Relaxed surfaces of Y3InO6 (R-3)

Miller indices refer to the conventional cell with roughly a = 9.6 Å, c = 11.2 Å. A slab's termination, or an adsorbate's site, needn't be the most stable one. Unless it was free, the lattice is the bulk crystal's, which may come from another functional.

A (21-31) slab (8 In, 48 O and 24 Y atoms), relaxed in r2SCAN+rVV10 with the first 32 atoms held:
80
Lattice="6.6024 0 0 -0.6947 14.5383 0 0 0 27.1309" pbc="T T F"
Y 3.33 5.222 11.48
Y 1.082 7.928 11.486
In 3.07 1.225 11.643
Y 4.363 9.061 11.801
Y 2.115 11.766 11.806
Y 5.353 14.088 11.994
O -0.121 12.098 12.118
O 3.055 13.739 12.148
O 1.014 1.056 12.392
O 2.189 9.547 12.508
O 1.583 6.026 12.644
O 5.817 7.657 12.784
In 6.139 5.554 13.14
O -0.14 3.451 13.495
O 4.093 5.082 13.636
O 3.487 1.561 13.771
O 4.662 10.052 13.887
O 1.927 11.907 14.131
O 5.103 13.548 14.161
Y -0.371 11.559 14.285
Y 1.314 2.047 14.478
Y 2.867 13.88 14.473
In 2.607 9.883 14.636
Y 4.594 3.18 14.793
Y 2.347 5.886 14.799
Y 5.584 8.207 14.987
O 0.11 6.217 15.111
O 3.286 7.859 15.141
O 0.551 9.714 15.385
O 2.421 3.666 15.501
O 1.814 0.145 15.636
O 6.048 1.777 15.777
O 4.132 2.18 7.774
O 2.933 13.193 7.872
O 4.964 7.301 8.048
O 2.15 9.125 8.09
O 5.37 10.709 8.153
Y -0.108 8.805 8.356
Y 3.211 11.044 8.463
Y 0.968 13.647 8.604
In 2.981 7.246 8.736
Y 4.633 0.466 8.802
Y 2.587 3.159 8.844
O 0.43 3.537 9.045
Y 5.839 5.37 9.013
O 3.513 5.138 9.122
O 0.871 6.909 9.325
O 2.518 0.774 9.573
O 1.351 11.823 9.646
O 5.617 13.595 9.649
In 5.887 11.437 10.131
O -0.366 9.312 10.48
O 3.855 10.962 10.598
O 3.26 7.447 10.834
O 5.107 1.398 10.861
O 2.433 3.228 11.09
O 5.574 4.908 11.117
Y 0.102 2.903 11.253
In 5.685 14.205 16.187
O 5.996 12.104 16.464
O 3.646 13.761 16.588
O 3.071 10.257 16.681
O 4.835 4.155 16.918
O 2.21 5.996 17.12
O 5.262 7.752 17.126
Y 3.084 7.987 17.389
Y -0.14 5.657 17.462
Y 0.912 10.808 17.54
In 2.774 3.86 17.585
Y 4.132 11.765 17.75
Y 2.556 0.017 17.799
Y 5.836 2.26 17.941
O 0.381 0.388 18.106
O 3.592 1.947 18.168
O 0.794 3.717 18.166
O 2.119 12.423 18.396
O 1.47 8.892 18.503
O 5.557 10.366 18.726
In 6.127 8.409 19.033
O 6.041 6.473 19.409

A (22-43) slab (12 In, 72 O and 36 Y atoms), relaxed in r2SCAN+rVV10 with the first 46 atoms held:
120
Lattice="9.1721 0 0 4.2527 15.7011 0 0 0 27.7001" pbc="T T F"
O 5.533 14.263 11.64
In 12.925 15.544 11.697
O 6.892 1.125 11.755
O 3.897 4.322 11.882
Y 2.468 6.169 11.965
O 11.934 13.622 12.071
Y 2.296 2.666 12.229
O 6.62 6.563 12.472
O 3.739 0.929 12.56
O 9.746 7.3 12.581
In 8.505 5.539 12.695
Y 4.632 12.371 12.673
Y 7.459 14.408 12.717
O 7.265 3.777 12.808
O 4.1 10.148 12.829
O 10.391 4.514 12.918
Y 5.542 8.411 13.161
O 9.329 13.156 13.319
Y 5.371 4.908 13.425
O 3.941 6.755 13.507
O 10.119 9.953 13.634
In 8.339 11.234 13.692
O 6.558 12.515 13.75
O 8.483 0.012 13.877
Y 7.054 1.859 13.96
O 7.348 9.312 14.066
Y 11.135 14.057 14.224
O 2.034 2.252 14.467
O 5.16 2.99 14.576
O 3.406 12.32 14.555
In 3.919 1.228 14.69
Y 9.218 8.06 14.668
Y 2.873 10.097 14.712
O 8.686 5.837 14.824
O 6.932 15.167 14.803
O 5.805 0.203 14.913
Y 10.128 4.1 15.155
O 4.743 8.845 15.313
Y 0.785 0.597 15.419
O 8.527 2.444 15.502
O 5.533 5.642 15.629
In 3.753 6.923 15.687
O 11.144 8.205 15.745
O 8.15 11.402 15.872
Y 6.721 13.249 15.955
O 2.762 5.001 16.061
O 10.7 6.639 7.61
O 3.706 12.972 7.965
Y 11.53 14.718 8.201
Y 11.676 11.292 8.392
O 3.628 9.475 8.523
O 5.461 0.042 8.57
O 6.559 15.175 8.566
Y 9.783 5.131 8.749
Y 3.178 7.283 8.702
O 9.259 3.016 8.77
O 10.269 13.01 8.831
In 8.354 14.131 8.786
O 7.214 12.377 8.881
O 5.071 6.118 9.237
Y 1.335 1.323 9.255
Y 5.332 13.508 9.396
O 13.02 15.409 9.509
O 5.891 2.957 9.814
In 4.272 4.207 9.83
O 2.42 5.321 9.845
O 8.267 8.666 9.929
O 3.12 2.296 10.042
Y 7.029 10.529 10.043
Y 6.811 7.001 10.285
O 8.335 5.309 10.431
O 11.164 10.867 10.466
O 5.045 11.58 10.534
Y 4.98 1.017 10.6
Y 7.828 3.021 10.676
O 2.568 8.047 10.743
In 3.854 9.772 10.718
O 5.722 8.813 10.92
O 8.726 14.439 10.862
Y 10.096 12.72 11.216
O 0.528 1.718 11.301
Y 9.849 9.165 11.396
O 8.484 11.079 11.518
Y 6.557 9.743 16.224
O 7.975 8.018 16.495
O 10.845 13.639 16.482
O 4.852 14.399 16.572
Y 4.625 3.74 16.733
In 3.557 12.631 16.722
O 4.055 1.526 16.831
Y 7.455 5.751 16.828
O 11.516 10.86 16.762
O 5.464 11.598 16.877
O 9.348 4.487 17.315
Y 9.789 15.525 17.282
Y 9.582 11.89 17.385
O 8.227 13.718 17.501
O 0.909 1.41 17.573
In 8.239 2.57 17.571
O 6.591 3.798 17.55
O 3.698 7.053 17.862
O 7.403 0.682 18.041
Y 11.413 8.988 18.044
Y 1.976 5.432 18.132
O 6.436 9.418 18.463
O 9.506 10.049 18.513
O 3.229 3.719 18.603
In 8.358 8.321 18.592
Y 4.212 15.136 18.595
Y 2.84 1.566 18.688
O 7.001 6.717 18.82
O 10.167 7.275 18.785
O 3.792 12.983 18.811
Y 5.234 11.315 19.115
O 4.468 0.108 19.236
Y 5.173 7.799 19.2
O 3.879 9.519 19.43
In 7.508 14.184 19.532
O 5.959 15.571 19.72
O 6.871 12.363 19.951

A (11-23) slab (8 In, 48 O and 24 Y atoms), relaxed in r2SCAN+rVV10 with the first 30 atoms held:
80
Lattice="6.6024 0 0 0.2316 14.9674 0 0 0 26.6978" pbc="T T F"
O 6.048 3.522 11.351
O 5.797 14.121 11.457
O 3.518 1.17 11.604
Y 1.314 4.826 11.593
O 4.325 11.658 11.702
Y 3.561 13.816 11.795
Y 5.816 1.332 11.948
In 6.371 12.164 12.163
Y 6.695 8.029 12.377
Y 2.578 10.513 12.531
O 1.814 12.67 12.624
Y 4.594 4.535 12.733
O 2.39 8.191 12.722
O 0.342 10.208 12.869
O 6.462 5.839 12.975
O 2.421 3.839 13.234
O 0.782 0.967 13.464
In 2.838 1.719 13.616
O 4.894 2.471 13.769
O 3.487 14.566 13.999
O 6.048 12.566 14.258
O 5.566 8.197 14.364
O 3.518 10.214 14.511
Y 1.314 13.87 14.5
O 4.093 5.735 14.609
Y 3.33 7.892 14.702
Y 5.816 10.376 14.855
In 6.139 6.241 15.07
Y 6.463 2.106 15.284
Y 2.347 4.589 15.438
O 1.238 12.898 7.789
In 3.2 13.35 8.224
O 3.599 11.351 8.314
O 6.403 9.345 8.521
O 5.798 5.128 8.648
O 4.634 14.719 8.563
Y 1.41 10.786 8.722
O 3.758 7.065 8.793
O 4.302 2.777 8.886
Y 3.596 4.868 8.991
Y 5.964 7.286 9.081
In 6.32 3.189 9.234
Y 6.673 14.049 9.316
Y 2.751 1.431 9.606
O 1.793 3.652 9.635
O 0.348 1.245 9.815
Y 4.812 10.398 9.79
O 6.6 11.796 10.047
O 2.347 14.184 10.028
O 2.577 9.775 10.374
O 0.981 6.874 10.601
In 3.007 7.671 10.667
O 5.091 8.357 10.921
O 3.466 5.483 11.147
O 2.123 2.23 15.614
O 1.546 6.7 15.638
Y 4.631 13.573 15.621
O 6.636 4.264 15.843
O 6.439 14.929 15.859
O 2.445 12.981 16.162
O 0.808 10.033 16.361
In 2.865 10.79 16.49
O 4.928 11.549 16.677
O 3.285 8.697 16.809
O 3.372 4.064 17.321
O 5.75 6.557 17.405
Y 3.086 1.813 17.478
O 5.439 2.204 17.519
Y 5.405 4.397 17.618
Y 1.133 7.95 17.6
O 4.227 14.719 17.647
In 6.087 0.209 17.984
Y 6.595 11.135 18.142
Y 2.418 13.485 18.31
O 1.48 0.743 18.411
Y 4.361 7.943 18.456
O 2.227 11.329 18.455
O 0.239 13.301 18.659
O 6.151 9.138 18.804
O 2.478 7.221 19.015

A (31-42) slab (10 In, 60 O and 30 Y atoms), relaxed in r2SCAN+rVV10:
100
Lattice="6.6024 0 0 -0.9262 20.6371 0 0 0 26.3177" pbc="T T F"
Y 0.622 18.703 7.958
O 5.006 6.298 8.444
O 1.14 16.787 8.475
Y 2.426 2.056 8.69
O 0.384 2.508 8.729
O 2.163 8.041 8.715
O 5.388 18.3 8.729
O 1.451 20.488 8.756
Y -0.068 7.761 9.015
O -0.518 14.023 9.046
In 5.753 16.086 9.025
O 3.545 3.928 9.077
Y 5.873 4.349 9.148
In 3.023 6.154 9.129
O 5.357 9.567 9.093
O 2.927 12.049 9.111
Y 3.185 9.911 9.457
O 3.827 15.665 9.577
O 0.947 5.687 9.711
Y 0.901 12.585 9.861
Y 4.156 13.55 10.198
O 5.02 0.087 10.466
Y 1.99 16.283 10.532
O 1.36 10.432 10.706
Y -0.012 1.418 10.843
O 2.331 1.866 10.795
In 2.109 20.315 10.921
O 1.97 14.012 11.019
O -0.255 16.723 10.956
Y 5.021 18.632 10.958
O 5.559 3.495 11.095
In 5.925 10.008 11.145
O 5.635 12.105 11.109
O 2.761 18.268 11.147
O 3.338 5.993 11.238
O -0.329 7.829 11.199
Y 3.321 3.731 11.48
O 3.885 9.449 11.563
O 0.052 20.099 11.569
Y 1.142 6.382 11.998
O 4.441 14.312 12.45
Y 4.427 7.467 12.518
O 1.591 4.292 12.777
Y 2.12 10.102 12.836
O 1.737 16.149 12.899
Y -0.595 15.789 12.962
O 6.406 1.634 13.086
O 4.863 17.851 13.095
O 2.474 20.367 13.109
In 6.139 3.759 13.159
O 5.873 5.884 13.232
O 2.276 7.789 13.209
O -0.113 10.305 13.223
In 2.375 14.078 13.159
O 3.013 12.007 13.419
Y 5.345 12.367 13.356
O 4.085 3.227 13.541
Y 2.63 18.054 13.482
Y 1.249 0.051 13.799
O 0.309 13.844 13.868
Y 4.534 1.137 14.32
O 4.698 8.057 14.749
Y 2.355 3.788 14.838
O 0.865 18.707 14.754
O 2.338 1.526 15.079
O 5.079 20.327 15.119
O 0.117 4.024 15.223
O 1.989 9.888 15.17
O 5.717 16.051 15.209
In 5.427 18.148 15.173
O 2.78 14.144 15.299
In 2.641 7.841 15.397
Y -0.271 9.524 15.36
O 5.005 11.433 15.362
O 3.346 5.653 15.522
Y 5.689 6.101 15.475
O 3.39 17.724 15.612
Y 2.76 11.873 15.785
O 0.656 7.432 15.852
Y 0.594 14.606 16.12
Y 3.849 15.571 16.456
O 4.73 1.832 16.607
O 0.923 12.491 16.741
Y 1.565 18.245 16.861
In 2.654 1.365 17.189
Y 6.405 3.169 17.169
O 2.132 3.59 17.241
O 1.823 16.106 17.207
O -0.607 18.589 17.225
In 5.599 12.07 17.293
O 5.268 14.133 17.272
Y 4.818 20.395 17.302
O 5.292 5.01 17.589
Y 3.25 5.462 17.627
O 3.299 7.668 17.562
O 5.964 9.856 17.588
O 2.587 20.115 17.603
O 3.61 11.369 17.843
O 0.67 1.221 17.873
Y 4.128 9.453 18.359

A (21-31) slab (8 In, 48 O and 24 Y atoms), relaxed in r2SCAN+rVV10 with the first 33 atoms held:
80
Lattice="6.6024 0 0 -0.6947 14.5383 0 0 0 26.9153" pbc="T T F"
O 2.158 9.13 11.278
O 5.334 10.771 11.308
Y -0.139 8.782 11.433
Y 3.098 11.103 11.621
Y 0.85 13.808 11.626
In 2.838 7.106 11.783
Y 4.826 0.403 11.941
Y 2.578 3.109 11.946
Y 5.816 5.43 12.134
O 0.342 3.44 12.258
O 3.518 5.082 12.288
O 0.782 6.937 12.532
O 2.652 0.889 12.648
O 1.351 11.907 12.784
O 5.585 13.538 12.924
In 5.908 11.435 13.28
O -0.372 9.331 13.636
O 3.862 10.963 13.776
O 3.256 7.442 13.911
O 5.125 1.394 14.028
O 2.39 3.25 14.271
O 5.566 4.891 14.301
Y 0.092 2.901 14.426
Y 3.33 5.222 14.613
Y 1.082 7.928 14.619
In 3.07 1.225 14.776
Y 4.363 9.061 14.934
Y 2.115 11.766 14.939
Y 5.353 14.088 15.127
O -0.121 12.098 15.251
O 3.055 13.739 15.281
O 1.014 1.056 15.525
O 2.189 9.547 15.641
O 0.046 6.416 7.723
O 3.526 4.649 8.115
O 4.662 13.08 8.217
O 2.546 0.477 8.313
O 5.755 1.955 8.35
Y 0.286 0.072 8.534
O 4.431 8.752 8.48
Y 3.624 2.46 8.639
Y 1.47 5.233 8.724
Y 4.812 6.435 8.841
In 2.67 13.142 8.904
Y 2.362 9.018 9.027
Y 5.419 11.069 9.088
O 0.253 9.414 9.266
O 3.144 11.065 9.366
O 0.57 12.751 9.521
O 2.5 6.861 9.674
O 1.823 3.196 9.811
O 6.13 4.927 9.982
In 6.377 2.796 10.221
O 0.089 0.644 10.674
O 4.332 2.308 10.795
O 3.015 13.338 11.028
O 4.926 7.272 11.127
O 1.601 6.05 15.812
O 5.822 7.71 15.94
In 6.155 5.568 16.285
O -0.138 3.468 16.628
O 4.125 5.153 16.78
O 3.517 1.547 16.88
O 4.59 10.078 17.084
O 1.932 11.874 17.278
Y -0.36 11.504 17.361
O 5.014 13.408 17.526
Y 2.8 13.878 17.53
Y 1.34 2.155 17.66
In 2.5 9.721 17.714
Y 4.567 3.159 17.853
Y 2.308 5.905 17.938
Y 5.586 8.139 18.08
O 0.142 6.306 18.251
O 3.34 7.868 18.351
O 0.504 9.694 18.369
O 2.547 3.763 18.523
O 1.802 0.117 18.633
O 6.011 1.812 18.838
In 5.783 14.404 19.344

A (0001) slab (12 In, 72 O and 36 Y atoms), relaxed in r2SCAN+rVV10:
120
Lattice="9.4996 0 0 0 16.4537 0 0 0 26.3274" pbc="T T F"
In 0.01 0.007 7.606
O 3.552 12.161 8.515
O 6.701 13.482 8.531
O 3.994 15.504 8.537
O 8.304 3.918 8.578
O 1.927 5.212 8.562
O 8.751 7.32 8.577
O 7.797 0.229 8.705
O 1.05 1.358 8.737
O 0.66 14.875 8.729
O 5.832 9.678 9.04
Y 5.552 0.423 9.145
O 5.443 6.557 9.063
O 2.944 8.451 9.085
Y 2.344 3.235 9.187
Y 7.059 11.404 9.248
Y 1.625 12.803 9.168
Y 6.337 4.64 9.281
Y 0.812 8.633 9.328
In 9.489 5.508 9.406
In 4.751 13.683 9.355
Y 3.375 6.439 9.816
Y 6.968 7.948 9.793
Y 3.879 10.299 9.792
O 3.69 1.435 9.918
Y 8.594 2.206 9.88
O 4.167 4.226 9.944
O 1.61 10.749 9.937
O 8.952 12.581 9.947
Y 8.042 14.571 9.859
Y 2.354 16.128 9.88
O 6.38 2.385 9.962
O 8.442 9.752 9.974
O 0.775 3.572 10.607
O 5.492 12.053 10.641
O 2.762 13.99 10.586
O 5.971 15.342 10.574
O 7.647 5.671 10.662
O 1.125 6.938 10.678
In 4.741 2.711 11.332
In 0.004 11.006 11.326
O 8.39 14.923 12.049
O 8.703 1.716 12.071
O 3.629 6.681 12.076
O 6.639 8.017 12.061
O 3.99 9.981 12.052
O 1.889 16.274 12.053
O 5.8 4.048 12.648
O 0.629 9.401 12.617
O 5.363 1.189 12.717
O 3.097 2.95 12.684
O 7.832 11.247 12.659
O 1.029 12.297 12.692
Y 6.238 15.574 12.745
Y 0.873 3.268 12.767
Y 7.165 5.875 12.773
Y 1.49 7.308 12.793
Y 5.581 11.507 12.761
Y 2.406 14.053 12.76
In 0 0 13.164
In 4.75 8.227 13.164
Y 8.01 9.146 13.534
Y 3.261 0.88 13.582
Y 7.093 2.401 13.567
O 8.471 4.157 13.635
Y 3.918 4.947 13.566
Y 2.335 10.578 13.555
Y 8.627 13.186 13.56
O 6.403 13.504 13.644
O 4.137 15.265 13.611
O 1.668 5.206 13.668
O 8.871 7.053 13.71
O 3.699 12.406 13.68
O 7.611 0.18 14.275
O 1.109 1.531 14.278
O 5.51 6.473 14.276
O 2.861 8.436 14.266
O 5.871 9.772 14.251
O 0.796 14.738 14.256
In 9.496 5.448 15.002
In 4.759 13.743 14.996
O 8.375 9.516 15.649
O 6.737 2.463 15.741
O 4.007 4.401 15.686
O 1.853 10.782 15.665
O 8.724 12.882 15.72
O 3.528 1.112 15.753
Y 7.145 0.325 16.448
O 0.548 3.872 16.381
O 7.889 5.704 16.39
O 1.058 6.702 16.353
O 5.333 12.228 16.383
O 3.119 14.069 16.365
Y 0.906 14.248 16.447
O 5.81 15.019 16.409
Y 1.458 1.883 16.468
Y 5.62 6.155 16.535
Y 2.532 8.506 16.534
Y 6.124 10.015 16.512
In 0.01 10.946 16.921
In 4.749 2.77 16.973
Y 8.688 7.821 16.999
Y 3.163 11.814 17.046
Y 2.44 5.049 17.08
Y 7.156 13.219 17.14
Y 7.874 3.651 17.159
O 6.555 8.003 17.242
Y 3.947 16.031 17.183
O 3.667 6.775 17.288
O 4.057 9.897 17.264
O 8.84 1.578 17.599
O 8.449 15.096 17.59
O 1.703 16.225 17.622
O 1.195 12.536 17.75
O 5.506 0.95 17.79
O 2.798 2.972 17.796
O 5.948 4.293 17.812
O 0.749 9.134 17.751
O 7.573 11.241 17.766
In 9.49 16.447 18.722

A (02-21) slab (6 In, 36 O and 18 Y atoms), relaxed in r2SCAN+rVV10 with the first 26 atoms held:
60
Lattice="9.1721 0 0 -4.2527 8.1266 0 0 0 27.3855" pbc="T T F"
Y 5.299 1.317 11.504
O 1.886 5.139 11.545
Y 1.623 2.863 11.563
O -0.18 7.586 11.811
O 7.225 0.287 11.85
Y 6.037 4.716 12.027
O 0.824 0.832 12.398
In 0 5.552 12.508
O 3.429 2.146 12.619
Y 3.135 6.388 12.989
O 6.2 2.691 13.166
O 0.18 3.518 13.205
Y 2.63 0.114 13.454
Y 8.126 1.661 13.512
O -1.886 5.966 13.472
O 4.608 4.985 13.857
O 1.24 5.998 14.216
In 4.419 2.877 14.435
O 3.346 7.883 14.654
O 4.231 0.769 15.014
Y 0.713 4.094 15.358
Y 6.209 5.64 15.417
O -2.7 7.915 15.399
O -0.514 2.236 15.665
O 2.639 3.063 15.704
Y 1.451 7.492 15.881
O 6.418 2.305 7.744
Y 5.733 6.495 7.883
Y 6.254 0.147 7.961
O 4.463 4.841 8.043
O -1.617 5.507 8.102
O 1.231 6.375 8.594
In 4.592 2.87 8.729
O 3.824 7.559 8.703
Y -1.464 3.545 9.158
O 4.716 0.784 9.353
O -2.656 7.738 9.421
Y 2.933 5.46 9.6
Y -0.671 6.899 9.647
O 2.841 3.257 9.737
O -0.095 2.25 10.185
O 5.889 3.204 10.41
In 9.061 0.16 10.546
O -1.229 5.055 10.852
O 4.543 6.13 11.189
O 5.415 3.527 16.323
In 8.791 0.103 16.438
O -1.187 4.821 16.41
Y 2.774 1.031 16.79
O 4.732 6.219 17.005
O 1.592 5.427 17.057
Y 7.24 2.765 17.201
Y 3.558 4.442 17.239
O 6.899 0.665 17.282
O -0.275 7.594 17.682
O 0.832 1.006 18.017
In -0.242 5.645 18.061
O 2.937 2.867 18.647
O -0.509 3.801 18.969
Y 1.093 2.441 19.379

A (10-14) slab (8 In, 48 O and 24 Y atoms), relaxed in r2SCAN+rVV10 with the first 30 atoms held:
80
Lattice="9.4996 0 0 0 11.5687 0 0 0 25.667" pbc="T T F"
O 7.598 2.827 10.891
O 4.127 1.289 11.019
O 1.023 9.744 10.952
O 1.139 4.08 11.31
Y 2.411 11.428 11.489
Y 3.29 3.258 11.706
In 0 2.281 11.84
In 0 8.065 11.84
Y 6.21 1.303 11.973
Y 7.088 4.702 12.19
O 8.361 0.481 12.369
O 5.373 3.272 12.66
O 8.476 6.386 12.727
O 1.901 1.734 12.789
O 5.512 8.758 12.878
Y 3.871 7.099 12.994
O 1.646 7.409 13.07
O 3.103 4.953 13.223
Y 0.879 5.263 13.3
O 8.737 3.603 13.416
O 2.849 10.628 13.505
O 5.773 5.976 13.566
O 8.877 9.089 13.633
O 5.888 0.312 13.924
Y 7.161 7.66 14.103
Y 8.04 11.059 14.32
In 4.75 4.297 14.454
In 4.75 10.081 14.454
Y 1.46 9.103 14.587
Y 2.339 0.933 14.804
O 5.439 4.686 7.751
O 3.239 0.895 7.943
Y 3.902 3.129 7.901
O 1.675 3.241 7.915
Y 1.157 1.133 8.167
O 9.25 11.102 8.239
O 2.722 6.607 8.415
O 5.751 2.014 8.481
O 8.721 5.078 8.476
O 5.892 7.806 8.845
Y 7.057 3.732 8.868
In 4.652 6.1 9.098
In 4.788 0.322 9.179
Y 1.323 5.011 9.198
Y 7.887 6.962 9.183
Y 2.343 8.361 9.603
O 3.592 4.242 9.813
O 3.702 10.179 9.985
O 0.543 7.059 10.053
Y 8.661 10.861 10.207
O 0.839 1.009 10.329
O 6.582 5.501 10.272
O 6.387 11.187 10.41
Y 5.611 9.045 10.62
O 7.831 8.718 10.67
O 3.898 7.451 10.884
O 3.645 8.282 15.056
O 0.611 11.102 15.312
O 3.68 2.656 15.417
O 6.641 9.591 15.414
O 0.853 4.777 15.463
Y 8.586 3.282 15.622
Y 5.555 1.431 15.739
O 6.379 3.654 15.731
O 7.776 1.172 15.934
O 4.037 11.492 15.962
O 7.74 7.11 16.229
O 4.179 5.319 16.31
O 1.22 7.962 16.461
O 0.978 2.069 16.612
Y 2.362 3.929 16.738
In 0.189 6.244 16.945
Y 6.35 5.548 17.028
Y 3.352 7.247 16.975
In 9.359 0.35 17.099
Y 7.061 8.912 17.337
O 8.319 4.715 17.414
O 5.446 7.472 17.817
O 1.992 5.686 17.933
O 8.341 10.489 18.031

A (3-1-21) slab (8 In, 48 O and 24 Y atoms), relaxed in r2SCAN+rVV10 with the first 31 atoms held:
80
Lattice="6.6024 0 0 0.6947 14.5383 0 0 0 26.9979" pbc="T T F"
O 5.82 13.643 11.418
O 4.788 9.049 11.54
Y 1.545 2.258 11.995
Y 0.787 12.211 12.036
O 3.981 5.936 12.071
O 2.652 0.353 12.191
In 6.834 8.984 12.222
O 3.719 3.077 12.252
Y 4.826 1.172 12.448
Y 6.279 5.757 12.407
O 3.085 12.033 12.372
O 2.278 8.919 12.903
O 1.246 4.326 13.025
Y 4.024 10.27 13.322
O 6.261 10.723 13.362
O 0.091 1.761 13.636
In 3.301 4.655 13.718
O 6.511 7.55 13.8
O 1.037 13.126 14.073
Y 3.273 13.579 14.114
O 5.357 4.985 14.411
O 4.325 0.392 14.533
Y 0.324 3.554 15.029
Y 1.777 8.139 14.988
O 4.213 11.816 15.063
In 6.371 0.327 15.214
O 2.884 6.234 15.184
O 3.95 8.958 15.245
O 2.621 3.375 15.365
Y 5.057 7.053 15.44
Y 6.51 11.638 15.4
O 0.797 4.515 7.794
O 6.94 10.836 7.976
In 4 7.31 8.135
O 0.658 1.204 8.16
Y 2.783 1.788 8.319
O 5.903 7.761 8.271
O 4.482 3.123 8.593
In 6.552 3.057 8.957
Y 0.637 6.145 9.04
O 3.235 8.96 9.044
Y 2.073 10.972 9.073
O 3.815 0.172 9.166
Y 5.522 10.021 9.275
O 2.927 6.143 9.358
Y 6.729 14.462 9.431
O 4.193 11.655 9.455
O 2.055 2.98 9.984
O 1.68 13.012 10.067
Y 3.84 4.285 10.319
O 6.026 4.853 10.37
In 3.781 13.325 10.648
O 0.704 10.36 10.693
O 6.258 1.685 10.805
O 0.869 7.194 11.125
Y 3.062 7.733 11.175
O 1.788 0.34 15.876
O 1.468 10.195 16.048
Y 3.558 1.644 16.245
O 5.835 2.035 16.328
O 6.929 7.632 16.638
In 3.558 10.625 16.795
O 6.794 13.386 16.765
Y 2.869 4.859 17.169
O 0.547 4.273 17.463
O 4.635 6.239 17.536
O 5.682 10.93 17.537
Y 2.124 14.063 17.89
O 3.95 3.212 17.976
Y 0.561 9.381 17.97
O 3.448 0.394 18.073
O 3.291 12.296 18.112
In 6.728 6.232 18.237
O 2.779 9.257 18.314
Y 5.364 13.259 18.338
Y 5.892 2.521 18.361
O 2.14 6.228 18.841
O 6.354 0.446 19.012
Y 3.801 7.599 19.032
O 5.988 7.929 19.312

A (2-1-13) slab (8 In, 48 O and 24 Y atoms), relaxed in r2SCAN+rVV10 with the first 31 atoms held:
80
Lattice="6.6024 0 0 -0.2316 14.9674 0 0 0 26.9152" pbc="T T F"
Y 1.082 5.551 11.543
O 5.334 9.905 11.83
O 4.662 13.949 11.776
Y 2.347 1.675 11.898
O 5.817 4.35 12.106
O 6.231 7.18 12.075
In 2.607 13.249 12.09
Y 3.098 9.855 12.283
O 0.11 1.625 12.351
O 0.551 12.549 12.405
Y 4.363 5.979 12.638
Y 6.231 14.535 13.22
O 1.927 14.868 13.406
O 2.189 5.705 13.451
O 3.862 8.047 13.464
In 5.908 8.727 13.544
O 1.351 9.407 13.624
O 3.024 11.749 13.636
O 3.286 2.586 13.681
Y 5.584 2.918 13.867
Y 0.85 11.474 14.449
O 5.334 0.861 14.737
O 4.662 4.905 14.683
Y 2.115 7.599 14.805
In 2.607 4.205 14.997
O 5.585 10.274 15.013
O 5.999 13.103 14.982
Y 3.098 0.811 15.19
O 0.551 3.505 15.312
O 6.481 7.548 15.258
Y 4.131 11.903 15.545
O 4.175 11.092 7.715
O 1.303 12.652 7.785
In 5.982 11.888 7.859
O 3.384 5.52 8.01
Y 5.537 5.922 8.243
O 2.989 1.286 8.378
Y 1.079 14.808 8.688
Y 2.435 11.005 8.927
O 4.829 7.803 9.039
Y 3.256 3.459 9.115
O 5.412 4.044 9.062
O 6.413 1.198 9.246
O 5.62 13.459 9.192
In 2.838 7.141 9.302
O 0.73 6.647 9.441
O 0.154 10.696 9.458
Y 4.513 0.204 9.689
Y 6.433 8.629 10.251
O 2.219 9.003 10.27
In 6.179 2.818 10.569
O 2.137 14.66 10.572
O 1.62 3.465 10.653
O 4.146 2.137 10.768
O 3.274 11.641 10.808
O 3.192 5.843 10.883
Y 5.575 12.013 10.951
Y 6.176 5.514 16.13
O 1.9 5.806 16.271
O 1.976 11.672 16.307
O 3.097 2.68 16.515
O 3.624 13.964 16.453
In 5.661 14.724 16.544
O 1.407 0.407 16.687
O 2.898 8.443 16.823
Y 5.284 8.767 16.763
Y 0.928 2.611 17.322
O 4.906 6.716 17.524
Y 1.827 13.423 17.627
O 4.345 10.732 17.677
O 6.072 4.126 17.846
In 2.25 10.181 17.8
O 5.713 1.373 17.914
O 6.246 13.201 17.926
Y 2.913 6.323 18.026
O 0.254 9.528 18.103
Y 4.358 3.027 18.232
O 2.74 4.345 18.812
Y 6.076 11.392 18.882
O 1.668 11.746 19.137

A (10-11) slab (8 In, 48 O and 24 Y atoms), relaxed in r2SCAN+rVV10 with the first 34 atoms held:
80
Lattice="9.1721 0 0 0 9.4996 0 0 0 28.488" pbc="T T F"
O 0.947 3.611 11.986
O 5.533 8.361 11.986
Y 0.046 1.46 12.128
O 7.348 2.849 12.108
Y 4.632 6.21 12.128
O 2.762 7.598 12.108
In 3.753 0 12.576
In 8.339 4.75 12.576
O 4.743 1.901 13.044
Y 2.873 3.29 13.024
O 0.157 6.651 13.044
Y 7.459 8.04 13.024
O 1.972 1.139 13.167
O 6.558 5.888 13.167
O 7.992 0.623 13.815
O 3.406 5.373 13.815
Y 6.549 2.339 14.244
Y 1.963 7.088 14.244
O 8.15 3.987 14.625
O 3.564 8.737 14.625
O 2.346 3.103 15.236
O 6.932 7.853 15.236
Y 2.135 0.879 15.476
Y 6.721 5.629 15.476
O 5.472 3.726 15.645
O 0.886 8.476 15.645
In 8.172 0 15.873
In 3.586 4.75 15.873
O 6.286 1.023 16.101
O 1.7 5.773 16.101
Y 0.451 3.871 16.271
Y 5.037 8.621 16.271
O 0.24 1.646 16.51
O 4.826 6.396 16.51
Y 1.754 6.947 7.882
O 0.101 5.391 7.953
O 3.389 8.543 8.084
O 7.09 7.869 8.61
O 2.692 3.095 8.726
Y 7.22 5.74 8.896
Y 2.384 0.87 8.957
O 0.89 8.466 9.013
O 5.972 3.874 9.095
In 4.035 4.609 9.351
In 8.233 9.462 9.373
Y 5.138 8.538 9.54
O 6.441 0.847 9.636
Y 0.82 3.959 9.58
O 2.237 5.829 9.611
O 0.403 1.676 9.756
O 5.128 6.366 9.895
O 3.777 0.737 10.526
O 8.549 5.527 10.594
Y 5.616 2.402 10.839
Y 0.945 7.178 11.014
O 4.135 4.103 11.384
O 8.743 8.887 11.389
O 3.637 0.77 17.023
O 8.248 5.546 17.02
Y 5.191 2.391 17.417
Y 0.699 7.196 17.61
O 3.685 4.074 17.916
O 8.332 8.948 17.951
O 5.198 8.352 18.588
O 0.519 3.656 18.742
O 2.613 7.463 18.663
Y 8.812 1.506 18.814
O 6.868 3.117 18.789
Y 4.409 6.121 18.76
In 7.989 4.988 19.044
In 3.287 9.397 18.953
O 1.662 1.104 19.529
O 4.395 1.64 19.48
Y 2.631 3.138 19.596
O 8.913 6.779 19.552
Y 7.168 8.179 19.629
O 6.302 6.037 19.72
O 7.32 0.821 20.385
Y 5.846 2.586 20.619
O 4.176 4.001 20.757
